Relaxed structures from a DFT study of 1,2,4-triazole adsorbed on amorphous SiO2 with 4.1 OH per nm²

They can include metastable forms and reference structures, such as a clean host or a free molecule. Learned potentials proposed many of the starting structures, and made any amorphous part.

A slab (C2H15N3O60Si29), relaxed in r2SCAN+rVV10 with the first 34 atoms held:
109
Lattice="12.0481 0 0 -0.1842 12.0409 0 0 0 32" pbc="T T F"
H 6.495 8.504 5
H 1.397 2.37 5.221
H 5.891 4.253 5.189
H 11.44 11.547 5.236
O 0.269 11.591 5.618
O 0.771 2.226 5.933
O 8.161 3.645 6.092
H 10.633 4.226 6.212
Si 6.606 3.958 6.436
Si 6.571 8.685 6.449
Si 0.771 0.764 6.654
O 7.192 10.182 6.744
H 2.94 4.14 6.884
Si 9.444 3.98 7.027
O 5.941 2.668 7.147
O 7.549 7.546 7.092
O 5.076 8.57 7.086
O 2.237 0.405 7.21
O 6.488 5.182 7.481
O 9.145 0.083 7.704
O 11.695 0.874 7.784
O 9.067 5.368 7.81
O 3.884 10.753 7.875
O 9.703 2.679 7.951
Si 7.654 6.183 7.968
Si 7.948 10.878 8
Si 3.326 0.06 8.346
Si 10.2 1.178 8.301
Si 4.285 9.267 8.312
O 8.806 9.659 8.647
O 2.967 8.441 8.835
O 6.863 11.426 9.101
O 5.329 9.28 9.562
O 2.308 11.819 9.685
Si 3.026 4.3 8.326
O 3.055 5.896 8.448
O 4.471 1.16 8.656
Si 5.363 2.509 8.66
O 4.386 3.739 8.993
O 1.808 3.614 9.148
O 7.322 6.447 9.526
Si 2.859 7.018 9.561
O 6.54 2.602 9.776
O 10.347 1.1 9.902
O 1.398 6.778 10.223
Si 9.166 9.471 10.225
O 11.727 3.29 10.525
O 10.634 10.039 10.506
O 4.122 7.037 10.591
O 9.037 3.179 10.737
Si 1.293 3.33 10.66
Si 7.083 11.503 10.707
O 8.998 7.961 10.756
Si 10.452 2.379 10.903
Si 4.976 8.395 10.922
Si 7.611 2.437 10.978
Si 7.67 7.048 10.981
Si 1.986 0.299 11.126
O 7.966 0.861 11.059
O 8.118 10.335 11.111
O 1.955 1.936 11.21
O 0.291 11.845 11.331
O 6.404 7.932 11.525
O 1.676 4.597 11.633
Si 1.141 6.144 11.696
O 5.824 11.37 11.712
Si 11.38 10.65 11.8
O 4.01 9.265 11.88
O 7.982 5.904 12.063
O 11.674 6.195 12.271
O 2.711 11.613 12.258
O 10.744 1.853 12.391
O 0.209 9.412 12.351
O 7.073 2.808 12.459
O 1.906 7.226 12.659
O 10.318 11.292 12.866
Si 3.357 10.29 12.956
H 7.84 10.209 13.247
Si 1.113 8.499 13.33
Si 5.923 11.351 13.369
Si 10.278 0.764 13.478
Si 8.57 5.594 13.544
O 9.297 4.134 13.57
Si 7.359 1.944 13.83
O 6.193 0.822 13.917
O 8.742 1.091 13.858
Si 11.301 6.473 13.864
O 9.705 6.7 13.942
O 2.273 9.486 13.872
O 7.132 10.41 13.868
O 4.528 10.777 13.939
H 10.149 4.09 14.032
O 0.074 7.803 14.368
H 6.434 5.624 14.534
O 11.692 5.178 14.746
O 7.406 5.573 14.661
H 3.295 6.739 14.727
O 11.246 0.975 14.76
N 4.636 5.128 14.78
C 3.435 5.674 14.787
C 3.049 3.609 14.919
N 4.367 3.806 14.867
N 2.419 4.777 14.87
H 0.613 4.99 14.855
H 2.589 2.636 14.986
H 5.15 3.157 14.954
O 7.077 2.868 15.124
H 7.389 3.793 15.112
H 11.001 0.568 15.593

A slab (C2H15N3O60Si29), relaxed in r2SCAN+rVV10 with the first 34 atoms held:
109
Lattice="12.0481 0 0 -0.1842 12.0409 0 0 0 32" pbc="T T F"
H 6.495 8.504 5
H 1.397 2.37 5.221
H 5.891 4.253 5.189
H 11.44 11.547 5.236
O 0.269 11.591 5.618
O 0.771 2.226 5.933
O 8.161 3.645 6.092
H 10.633 4.226 6.212
Si 6.606 3.958 6.436
Si 6.571 8.685 6.449
Si 0.771 0.764 6.654
O 7.192 10.182 6.744
H 2.94 4.14 6.884
Si 9.444 3.98 7.027
O 5.941 2.668 7.147
O 7.549 7.546 7.092
O 5.076 8.57 7.086
O 2.237 0.405 7.21
O 6.488 5.182 7.481
O 9.145 0.083 7.704
O 11.695 0.874 7.784
O 9.067 5.368 7.81
O 3.884 10.753 7.875
O 9.703 2.679 7.951
Si 7.654 6.183 7.968
Si 7.948 10.878 8
Si 3.326 0.06 8.346
Si 10.2 1.178 8.301
Si 4.285 9.267 8.312
O 8.806 9.659 8.647
O 2.967 8.441 8.835
O 6.863 11.426 9.101
O 5.329 9.28 9.562
O 2.308 11.819 9.685
Si 3.02 4.295 8.328
O 3.032 5.889 8.46
O 4.469 1.162 8.659
Si 5.364 2.51 8.663
O 4.383 3.74 8.994
O 1.806 3.59 9.145
O 7.312 6.457 9.518
Si 2.855 7.021 9.567
O 6.528 2.607 9.794
O 10.34 1.089 9.901
O 1.395 6.791 10.238
Si 9.173 9.473 10.223
O 11.719 3.269 10.529
O 10.646 10.028 10.499
O 4.123 7.036 10.589
O 9.033 3.168 10.75
Si 1.282 3.32 10.653
O 9.001 7.963 10.748
Si 7.084 11.498 10.709
Si 10.442 2.358 10.914
Si 4.977 8.394 10.924
Si 7.603 2.434 10.997
Si 7.672 7.052 10.971
Si 1.992 0.29 11.13
O 7.956 0.86 11.063
O 8.132 10.343 11.11
O 1.956 1.936 11.236
O 0.301 11.833 11.332
O 6.407 7.931 11.523
O 1.66 4.592 11.623
Si 1.135 6.146 11.704
O 5.829 11.356 11.716
Si 11.396 10.628 11.796
O 4.002 9.263 11.875
O 8.003 5.89 12.023
O 11.667 6.187 12.281
O 0.229 9.386 12.334
O 2.722 11.618 12.265
O 10.744 1.82 12.394
O 7.067 2.804 12.482
O 1.91 7.202 12.683
O 10.346 11.267 12.87
Si 3.363 10.284 12.962
H 4.832 3.142 13.224
Si 1.121 8.486 13.34
H 7.882 10.24 13.298
Si 5.933 11.343 13.377
Si 10.276 0.727 13.489
O 9.312 4.135 13.54
Si 8.556 5.581 13.517
C 4.227 3.847 13.77
O 6.2 0.816 13.912
O 8.744 1.067 13.851
Si 7.368 1.94 13.867
H 2.375 2.833 13.9
Si 11.281 6.479 13.867
O 9.683 6.69 13.946
O 2.274 9.484 13.874
O 7.129 10.389 13.878
O 4.536 10.766 13.941
H 10.15 4.108 14.025
N 2.958 3.628 14.115
N 4.601 5.045 14.198
H 6.38 5.541 14.312
O 0.064 7.801 14.369
O 7.333 5.559 14.57
O 11.22 0.84 14.8
N 2.453 4.697 14.77
O 11.667 5.179 14.759
C 3.486 5.523 14.802
H 0.573 4.983 14.886
H 7.33 3.806 15.116
O 7.188 2.845 15.173
H 3.428 6.494 15.267
H 10.86 1.269 15.578

A slab (C2H15N3O60Si29), relaxed in r2SCAN+rVV10 with the first 34 atoms held:
109
Lattice="12.0481 0 0 -0.1842 12.0409 0 0 0 32" pbc="T T F"
H 6.495 8.504 5
H 1.397 2.37 5.221
H 5.891 4.253 5.189
H 11.44 11.547 5.236
O 0.269 11.591 5.618
O 0.771 2.226 5.933
O 8.161 3.645 6.092
H 10.633 4.226 6.212
Si 6.606 3.958 6.436
Si 6.571 8.685 6.449
Si 0.771 0.764 6.654
O 7.192 10.182 6.744
H 2.94 4.14 6.884
Si 9.444 3.98 7.027
O 5.941 2.668 7.147
O 7.549 7.546 7.092
O 5.076 8.57 7.086
O 2.237 0.405 7.21
O 6.488 5.182 7.481
O 9.145 0.083 7.704
O 11.695 0.874 7.784
O 9.067 5.368 7.81
O 3.884 10.753 7.875
O 9.703 2.679 7.951
Si 7.654 6.183 7.968
Si 7.948 10.878 8
Si 3.326 0.06 8.346
Si 10.2 1.178 8.301
Si 4.285 9.267 8.312
O 8.806 9.659 8.647
O 2.967 8.441 8.835
O 6.863 11.426 9.101
O 5.329 9.28 9.562
O 2.308 11.819 9.685
Si 3.023 4.299 8.327
O 3.056 5.895 8.447
O 4.472 1.159 8.656
Si 5.362 2.508 8.659
O 4.383 3.736 8.994
O 1.804 3.617 9.151
O 7.322 6.449 9.526
Si 2.86 7.017 9.56
O 6.54 2.603 9.774
O 10.343 1.095 9.902
O 1.399 6.776 10.221
Si 9.168 9.473 10.225
O 11.727 3.279 10.537
O 10.638 10.039 10.505
O 4.123 7.037 10.59
O 9.037 3.177 10.737
Si 1.293 3.328 10.663
Si 7.083 11.503 10.707
O 8.998 7.964 10.756
Si 10.448 2.37 10.91
Si 4.975 8.396 10.922
Si 7.609 2.44 10.978
Si 7.67 7.053 10.979
Si 1.989 0.299 11.127
O 7.96 0.863 11.067
O 8.123 10.34 11.111
O 1.961 1.937 11.212
O 0.295 11.847 11.332
O 6.404 7.935 11.524
O 1.673 4.596 11.636
Si 1.141 6.145 11.695
O 5.824 11.364 11.71
Si 11.384 10.65 11.799
O 4.008 9.265 11.879
O 7.98 5.91 12.063
O 11.672 6.199 12.267
O 0.213 9.41 12.348
O 2.714 11.614 12.259
O 10.725 1.84 12.399
O 7.068 2.819 12.456
O 1.907 7.225 12.657
O 10.326 11.29 12.867
Si 3.359 10.289 12.957
Si 1.115 8.5 13.33
H 7.85 10.218 13.257
Si 5.924 11.352 13.367
Si 10.264 0.746 13.492
Si 8.569 5.601 13.542
O 9.295 4.139 13.578
Si 7.347 1.953 13.828
O 6.187 0.826 13.906
O 8.738 1.117 13.876
Si 11.302 6.478 13.859
O 9.706 6.704 13.938
O 2.276 9.485 13.873
O 7.137 10.419 13.87
O 4.531 10.774 13.939
H 10.173 4.117 13.989
O 0.079 7.801 14.368
H 6.436 5.67 14.543
O 11.694 5.173 14.733
O 7.404 5.568 14.659
O 11.203 0.827 14.808
N 4.627 5.192 14.803
C 3.417 5.718 14.818
H 3.261 6.782 14.773
C 3.065 3.646 14.923
N 4.379 3.864 14.874
N 2.416 4.804 14.888
H 0.619 5.001 14.85
H 2.623 2.664 14.979
H 5.173 3.225 14.955
O 7.059 2.883 15.118
H 7.366 3.81 15.097
H 10.904 1.373 15.537
